Relaxed structures from a DFT study of In on P's site at the P core of the perfect 60° dislocation in InP (F-43m)

They can include metastable forms and reference structures, such as a clean host or a free molecule. Learned potentials proposed many of the starting structures, and made any amorphous part.

The host after the guest has left (288 In and 288 P atoms), relaxed in r2SCAN:
576
Lattice="19.6787 -20.5315 -0.9592 23.5939 20.5315 0.4259 0 0 16.707" pbc="T T T"
P 25.749 -0.47 -0.319
P 23.921 -3.844 -0.039
In 19.043 -2.974 -0.041
In 26.334 -2.988 -0.035
P 21.704 -7.255 0.133
In 24.109 -6.406 0.108
P 16.696 -3.878 0.056
P 31.569 -3.559 0.106
P 11.312 -0.998 0.105
P 21.53 -17.533 0.21
In 23.998 -16.67 0.233
P 24.143 -14.094 0.235
In 26.581 -13.242 0.243
P 26.639 -10.655 0.206
In 21.777 -9.819 0.206
In 29.072 -9.788 0.237
P 29.085 -7.176 0.156
In 16.898 -6.424 0.202
In 31.512 -6.214 0.206
In 16.818 -16.689 0.261
P 16.955 -14.135 0.324
In 19.35 -13.244 0.26
P 19.376 -10.685 0.255
In 12.066 -3.457 0.273
In 14.624 -9.882 0.374
P 14.552 -7.353 0.37
In 34.2 -2.888 0.412
P 12.239 -10.728 0.51
In 9.814 -6.833 0.552
P 9.777 -4.366 0.568
P 42.136 -0.468 0.574
In 37.476 0.435 0.609
P 7.375 -7.396 0.732
P 35.002 -0.414 0.692
P 38.008 2.955 0.76
In 5.343 -2.931 0.914
In 33.449 4.056 0.935
In 35.859 7.288 0.876
P 33.44 6.561 0.99
In 1.319 0.468 1.098
P 31.09 3.175 1.065
In 30.99 10.628 1.085
P 5.965 -0.439 1.151
In 28.649 7.327 1.168
P 28.594 9.846 1.193
P 9.203 2.937 1.263
P 11.771 6.287 1.307
P 26.299 6.411 1.305
P 14.207 9.841 1.278
P 21.485 9.815 1.347
In 16.644 10.681 1.338
In 23.884 10.694 1.304
P 23.948 13.248 1.339
P 16.722 13.264 1.334
In 26.342 14.152 1.284
In 11.759 3.653 1.382
In 26.44 3.87 1.364
P 19.115 6.396 1.402
In 14.188 7.228 1.355
In 21.52 7.256 1.38
In 19.17 14.097 1.367
P 19.395 16.658 1.43
P 26.533 16.699 1.384
In 21.855 17.547 1.427
P 16.858 2.964 1.491
P 24.098 2.956 1.484
In 19.266 3.834 1.5
P 14.921 -0.528 1.653
P 29.313 -0.417 1.733
In 17.283 0.418 1.687
In 24.517 0.426 1.736
P 22.152 -0.461 1.756
In 8.36 0.508 1.79
In 22.655 -2.988 2.026
In 31.421 0.855 2.031
P 20.271 -3.849 2.064
P 27.67 -3.796 2.089
In 15.476 -3.024 2.123
In 30.113 -2.89 2.133
P 25.367 -7.236 2.209
In 20.482 -6.402 2.216
In 27.79 -6.373 2.228
P 10.407 -0.974 2.156
P 17.946 -17.574 2.341
In 20.369 -16.664 2.304
P 20.53 -14.102 2.343
In 22.949 -13.235 2.323
P 22.991 -10.665 2.298
P 30.278 -10.686 2.344
In 18.189 -9.825 2.348
In 25.41 -9.811 2.29
P 18.102 -7.275 2.292
P 32.728 -7.142 2.319
In 15.812 -13.251 2.424
P 15.811 -10.712 2.454
In 13.36 -6.536 2.475
In 35.202 -6.378 2.46
P 13.202 -4.015 2.453
P 35.388 -3.802 2.508
In 11.047 -9.935 2.626
In 8.949 -3.219 2.632
In 37.908 -2.989 2.565
P 11.004 -7.426 2.682
P 38.565 -0.485 2.692
In 41.02 0.429 2.671
In 6.314 -6.396 2.83
In 34.05 0.679 2.822
P 6.487 -3.858 2.933
In 36.955 3.914 2.863
P 34.56 3.16 3.002
P 37.016 6.44 2.951
In 32.258 7.36 3.097
P 2.412 -0.425 3.194
In 29.915 4.041 3.168
P 29.866 6.548 3.244
P 32.214 9.871 3.16
In 4.891 0.434 3.279
P 5.518 2.982 3.269
In 8.026 3.885 3.345
P 8.101 6.457 3.315
In 27.455 10.741 3.296
P 27.508 13.28 3.348
In 10.568 7.234 3.376
In 25.117 7.29 3.398
P 17.866 9.829 3.432
P 25.076 9.839 3.385
In 20.287 10.677 3.436
In 13.006 10.769 3.351
In 22.779 14.116 3.435
P 13.161 2.911 3.486
P 27.642 3.01 3.459
P 15.465 6.407 3.458
P 22.738 6.403 3.471
In 17.887 7.257 3.482
P 20.362 13.239 3.452
P 22.997 16.67 3.509
In 25.415 17.594 3.481
P 20.517 2.976 3.608
In 15.579 3.829 3.551
In 22.897 3.849 3.561
In 13.69 0.378 3.679
P 18.544 -0.446 3.819
In 20.919 0.434 3.814
In 28.071 0.501 3.784
P 25.752 -0.467 3.859
P 11.428 -0.695 4.045
P 23.924 -3.842 4.14
In 19.042 -2.969 4.13
In 26.336 -2.984 4.144
P 16.696 -3.875 4.225
P 21.707 -7.254 4.311
P 29.085 -7.17 4.336
In 24.112 -6.403 4.287
P 31.569 -3.556 4.284
P 21.531 -17.533 4.386
In 16.819 -16.689 4.439
In 24.001 -16.666 4.385
P 24.145 -14.09 4.412
In 19.352 -13.243 4.436
In 26.581 -13.228 4.447
P 19.38 -10.684 4.433
P 26.639 -10.643 4.394
In 21.78 -9.817 4.385
In 29.074 -9.782 4.422
In 16.901 -6.42 4.38
In 31.513 -6.211 4.386
P 16.958 -14.135 4.502
In 14.628 -9.869 4.554
P 14.553 -7.34 4.556
In 12.065 -3.118 4.574
In 34.2 -2.887 4.59
P 12.246 -10.723 4.696
In 9.802 -6.545 4.756
P 42.13 -0.466 4.758
In 8.796 0.406 4.813
In 37.475 0.435 4.788
P 7.409 -7.316 4.908
P 9.756 -4.032 4.861
P 35 -0.413 4.871
P 38.009 2.954 4.938
In 5.363 -2.922 5.038
In 33.45 4.06 5.113
In 35.86 7.293 5.055
P 31.091 3.179 5.244
P 33.442 6.565 5.17
P 6.111 -0.504 5.29
In 1.31 0.467 5.291
In 28.663 7.359 5.345
In 31.02 10.698 5.259
P 9.292 2.962 5.396
P 28.624 9.883 5.371
In 26.35 14.147 5.448
In 11.796 3.711 5.531
In 26.447 3.885 5.542
P 11.797 6.334 5.475
P 26.314 6.429 5.482
In 14.208 7.259 5.53
P 21.49 9.822 5.523
P 14.217 9.865 5.456
In 16.654 10.695 5.516
In 23.888 10.697 5.479
P 23.954 13.249 5.511
P 16.728 13.275 5.512
In 19.175 14.102 5.545
P 26.557 16.687 5.531
P 19.123 6.408 5.58
In 21.527 7.263 5.558
P 19.398 16.662 5.609
In 21.858 17.548 5.609
P 16.872 2.985 5.668
P 24.106 2.966 5.663
In 19.278 3.847 5.679
P 14.96 -0.507 5.804
P 22.157 -0.454 5.939
P 29.312 -0.414 5.912
In 17.305 0.443 5.878
In 24.522 0.435 5.915
P 20.271 -3.843 6.237
In 22.655 -2.982 6.202
In 31.419 0.86 6.213
P 27.671 -3.793 6.269
In 15.502 -3 6.3
In 30.113 -2.888 6.312
P 25.368 -7.232 6.39
In 20.484 -6.397 6.392
In 27.791 -6.371 6.409
P 17.949 -17.577 6.517
In 20.371 -16.662 6.478
P 20.531 -14.101 6.52
In 22.949 -13.235 6.499
P 22.993 -10.665 6.476
P 30.275 -10.698 6.524
In 18.192 -9.822 6.524
In 25.411 -9.807 6.477
P 18.105 -7.272 6.468
P 32.726 -7.145 6.498
In 15.813 -13.247 6.599
P 15.814 -10.708 6.63
In 13.355 -6.489 6.644
In 35.2 -6.38 6.639
P 13.221 -3.963 6.642
P 35.386 -3.803 6.686
In 37.906 -2.991 6.743
In 11.038 -9.879 6.779
P 10.992 -7.363 6.825
P 38.563 -0.487 6.87
In 41.017 0.428 6.853
In 6.287 -6.429 7.021
In 8.727 -3.044 6.996
In 34.049 0.68 7
In 36.956 3.915 7.04
P 6.365 -3.903 7.122
P 37.018 6.442 7.127
P 9.514 -0.606 7.246
P 34.561 3.161 7.179
In 4.975 0.416 7.348
In 29.916 4.052 7.344
In 32.261 7.382 7.27
P 32.216 9.894 7.333
P 2.466 -0.431 7.356
P 5.511 2.969 7.421
P 29.87 6.56 7.42
In 8.02 3.792 7.458
P 8.109 6.391 7.486
In 10.562 7.215 7.55
In 27.448 10.732 7.474
In 13.002 10.764 7.531
P 27.484 13.266 7.529
P 13.151 2.889 7.63
P 27.644 3.017 7.636
P 15.461 6.398 7.633
P 22.738 6.404 7.649
In 25.117 7.287 7.576
P 17.866 9.827 7.609
P 25.071 9.835 7.562
In 20.288 10.677 7.613
P 20.368 13.24 7.628
In 22.787 14.119 7.608
In 25.453 17.593 7.635
In 15.564 3.814 7.725
In 22.897 3.851 7.74
In 17.882 7.254 7.66
P 23.023 16.672 7.68
In 13.572 0.319 7.76
P 20.518 2.978 7.788
P 25.749 -0.462 8.04
P 18.549 -0.442 8.005
In 20.921 0.438 7.998
In 28.069 0.506 7.962
P 23.924 -3.837 8.317
In 19.049 -2.966 8.309
In 26.336 -2.98 8.321
P 16.705 -3.87 8.405
In 24 -16.676 8.544
P 21.708 -7.251 8.487
P 29.084 -7.179 8.515
In 24.112 -6.398 8.466
P 31.568 -3.56 8.462
P 11.365 -0.642 8.485
P 21.533 -17.538 8.558
In 16.821 -16.693 8.612
P 24.146 -14.101 8.584
In 26.59 -13.261 8.609
In 19.353 -13.242 8.611
P 19.382 -10.683 8.608
P 26.642 -10.668 8.57
In 21.78 -9.814 8.56
In 29.072 -9.794 8.601
In 16.901 -6.414 8.554
In 31.512 -6.216 8.564
P 16.962 -14.14 8.672
In 14.623 -9.856 8.721
P 14.548 -7.326 8.717
In 12.021 -3.082 8.73
P 12.237 -10.7 8.847
In 34.198 -2.89 8.768
In 9.803 -6.577 8.938
P 42.147 -0.47 8.929
P 9.747 -4.084 9.043
P 34.999 -0.416 9.047
In 37.472 0.431 8.965
P 7.403 -7.33 9.093
P 38.012 2.948 9.111
In 5.361 -2.937 9.241
In 35.856 7.312 9.22
In 33.451 4.066 9.287
P 33.442 6.572 9.341
In 8.631 0.384 9.425
In 1.336 0.458 9.443
P 31.092 3.182 9.418
In 31.014 10.688 9.441
P 6.081 -0.463 9.471
In 28.66 7.354 9.524
P 9.231 2.907 9.57
P 11.775 6.275 9.648
P 14.207 9.841 9.632
P 28.618 9.876 9.55
In 26.346 14.153 9.631
In 11.79 3.632 9.688
In 26.444 3.882 9.72
P 26.311 6.425 9.661
In 14.187 7.227 9.703
In 21.52 7.258 9.735
P 21.486 9.818 9.7
In 16.644 10.682 9.692
In 23.885 10.696 9.657
P 16.724 13.264 9.688
P 23.951 13.25 9.69
In 19.173 14.097 9.719
P 26.545 16.699 9.722
P 16.856 2.972 9.843
P 24.102 2.965 9.842
P 19.116 6.4 9.757
P 19.404 16.658 9.783
In 21.867 17.545 9.775
P 14.91 -0.524 9.939
In 19.263 3.837 9.856
In 17.259 0.424 10.045
P 22.147 -0.454 10.126
P 29.313 -0.414 10.086
In 24.515 0.434 10.097
P 20.275 -3.843 10.416
P 27.67 -3.796 10.445
In 22.656 -2.98 10.381
In 31.419 0.861 10.385
In 15.479 -2.999 10.467
In 30.112 -2.889 10.489
In 20.37 -16.665 10.649
In 25.411 -9.816 10.646
P 18.106 -7.271 10.641
P 25.367 -7.239 10.564
In 20.484 -6.397 10.568
In 27.789 -6.374 10.584
P 17.948 -17.577 10.693
P 20.528 -14.103 10.695
In 22.947 -13.238 10.669
P 22.991 -10.668 10.65
P 30.273 -10.723 10.7
In 18.192 -9.822 10.698
P 32.725 -7.157 10.675
In 15.816 -13.256 10.767
P 15.819 -10.72 10.785
In 13.347 -6.494 10.81
In 35.199 -6.386 10.815
P 13.197 -3.972 10.786
P 35.389 -3.808 10.862
In 37.911 -2.994 10.917
In 11.042 -9.902 10.953
P 10.995 -7.391 11.003
P 38.566 -0.488 11.045
In 41.023 0.425 11.021
In 6.277 -6.438 11.201
In 8.76 -3.158 11.196
In 34.048 0.68 11.174
In 36.957 3.911 11.207
P 6.363 -3.907 11.323
P 37.019 6.437 11.283
P 34.562 3.16 11.351
In 32.26 7.371 11.447
P 2.464 -0.432 11.529
In 29.915 4.046 11.519
P 32.216 9.882 11.511
P 9.51 -0.72 11.624
In 4.949 0.445 11.553
P 5.487 2.982 11.606
P 29.869 6.553 11.597
In 7.998 3.767 11.662
P 8.107 6.364 11.664
In 10.563 7.184 11.726
P 25.064 9.829 11.739
In 12.998 10.749 11.707
In 27.442 10.725 11.651
P 27.475 13.261 11.71
P 13.129 2.854 11.812
P 27.643 3.012 11.812
P 15.446 6.38 11.809
P 22.73 6.396 11.826
In 17.869 7.24 11.835
In 25.109 7.281 11.752
P 17.857 9.815 11.785
In 20.279 10.669 11.789
P 20.36 13.233 11.805
In 22.778 14.113 11.786
In 25.43 17.59 11.821
In 13.549 0.281 11.92
In 15.543 3.795 11.898
In 22.887 3.842 11.918
P 23.007 16.668 11.859
P 20.504 2.971 11.965
In 28.071 0.502 12.137
P 25.752 -0.466 12.214
P 18.503 -0.449 12.187
In 20.886 0.429 12.178
P 23.923 -3.841 12.493
In 19.04 -2.969 12.48
In 26.335 -2.985 12.498
In 24.109 -6.403 12.638
P 16.696 -3.872 12.57
P 31.568 -3.564 12.636
P 21.525 -17.537 12.735
In 23.984 -16.662 12.735
P 26.64 -10.672 12.741
In 21.777 -9.819 12.736
P 21.705 -7.255 12.664
P 29.084 -7.185 12.688
In 16.902 -6.417 12.727
In 31.511 -6.22 12.738
In 16.819 -16.69 12.789
P 24.141 -14.092 12.76
In 26.588 -13.264 12.782
In 19.35 -13.244 12.788
P 19.376 -10.685 12.785
In 29.072 -9.8 12.772
P 11.394 -0.672 12.788
P 16.955 -14.135 12.852
In 14.635 -9.895 12.882
P 14.565 -7.37 12.856
In 12.041 -3.125 12.898
In 34.199 -2.89 12.942
P 12.252 -10.747 13.003
In 9.808 -6.63 13.122
P 42.143 -0.47 13.103
In 37.474 0.436 13.139
P 34.999 -0.415 13.222
P 7.398 -7.346 13.269
P 9.777 -4.141 13.251
P 38.008 2.956 13.287
In 5.335 -2.94 13.433
In 35.862 7.273 13.387
In 33.449 4.053 13.461
P 33.441 6.557 13.516
In 1.328 0.46 13.619
P 31.091 3.169 13.592
In 31.011 10.672 13.617
P 6.037 -0.464 13.666
In 28.656 7.345 13.699
P 28.613 9.868 13.726
In 8.598 0.317 13.759
P 9.209 2.855 13.768
P 11.768 6.245 13.834
P 26.306 6.419 13.835
P 14.202 9.826 13.81
In 23.875 10.69 13.833
In 26.336 14.147 13.811
In 11.762 3.591 13.87
In 26.442 3.876 13.894
P 19.104 6.385 13.933
In 14.178 7.209 13.882
In 21.509 7.248 13.911
P 21.477 9.809 13.876
In 16.639 10.673 13.869
P 23.942 13.244 13.867
P 16.721 13.257 13.866
In 19.169 14.093 13.898
P 26.525 16.694 13.903
P 16.832 2.953 14.022
P 24.1 2.959 14.015
In 19.246 3.821 14.034
P 19.399 16.654 13.962
In 21.861 17.544 13.957
P 14.824 -0.54 14.191
In 17.202 0.401 14.237
P 22.149 -0.461 14.288
P 29.312 -0.419 14.262
In 24.515 0.428 14.266
P 20.265 -3.847 14.591
P 27.67 -3.799 14.62
In 22.649 -2.988 14.556
In 31.421 0.85 14.562
P 25.366 -7.238 14.737
In 20.48 -6.4 14.745
In 15.512 -3.003 14.653
In 30.113 -2.892 14.664
In 20.37 -16.664 14.832
P 22.989 -10.669 14.827
In 25.408 -9.813 14.816
P 18.099 -7.274 14.82
P 32.724 -7.156 14.85
In 27.789 -6.375 14.757
P 17.947 -17.575 14.87
P 20.527 -14.102 14.872
In 22.946 -13.239 14.852
P 30.273 -10.719 14.874
In 18.186 -9.825 14.877
P 13.274 -4.088 14.883
In 15.811 -13.251 14.951
P 15.808 -10.713 14.977
In 13.381 -6.602 14.962
In 35.198 -6.385 14.99
P 35.386 -3.807 15.037
In 11.054 -9.991 15.112
P 11.028 -7.494 15.144
In 37.906 -2.991 15.093
P 38.565 -0.486 15.219
In 41.022 0.428 15.197
In 8.717 -3.187 15.349
In 6.271 -6.461 15.377
In 34.051 0.679 15.352
In 36.955 3.915 15.391
P 6.328 -3.932 15.503
P 34.56 3.159 15.53
P 37.013 6.441 15.474
In 32.253 7.349 15.621
P 2.441 -0.428 15.711
In 4.914 0.469 15.741
In 29.913 4.032 15.694
P 32.211 9.857 15.685
P 5.48 2.997 15.788
In 7.992 3.774 15.85
P 8.102 6.372 15.837
P 29.861 6.538 15.772
In 27.434 10.717 15.825
In 10.558 7.19 15.899
In 25.107 7.277 15.927
P 25.057 9.824 15.914
In 12.998 10.751 15.881
P 27.466 13.251 15.886
P 9.257 -0.761 16.024
P 13.092 2.84 16.029
P 27.639 3.005 15.988
P 15.438 6.363 15.99
P 22.728 6.393 16
In 17.864 7.23 16.013
P 17.855 9.807 15.963
In 20.277 10.665 15.967
P 20.358 13.23 15.983
In 22.777 14.112 15.966
P 23.005 16.667 16.04
In 25.429 17.59 16.011
P 20.508 2.967 16.137
In 15.537 3.776 16.087
In 22.889 3.841 16.091
P 18.529 -0.456 16.34
In 13.565 0.31 16.259
In 20.905 0.427 16.342
In 28.068 0.496 16.312
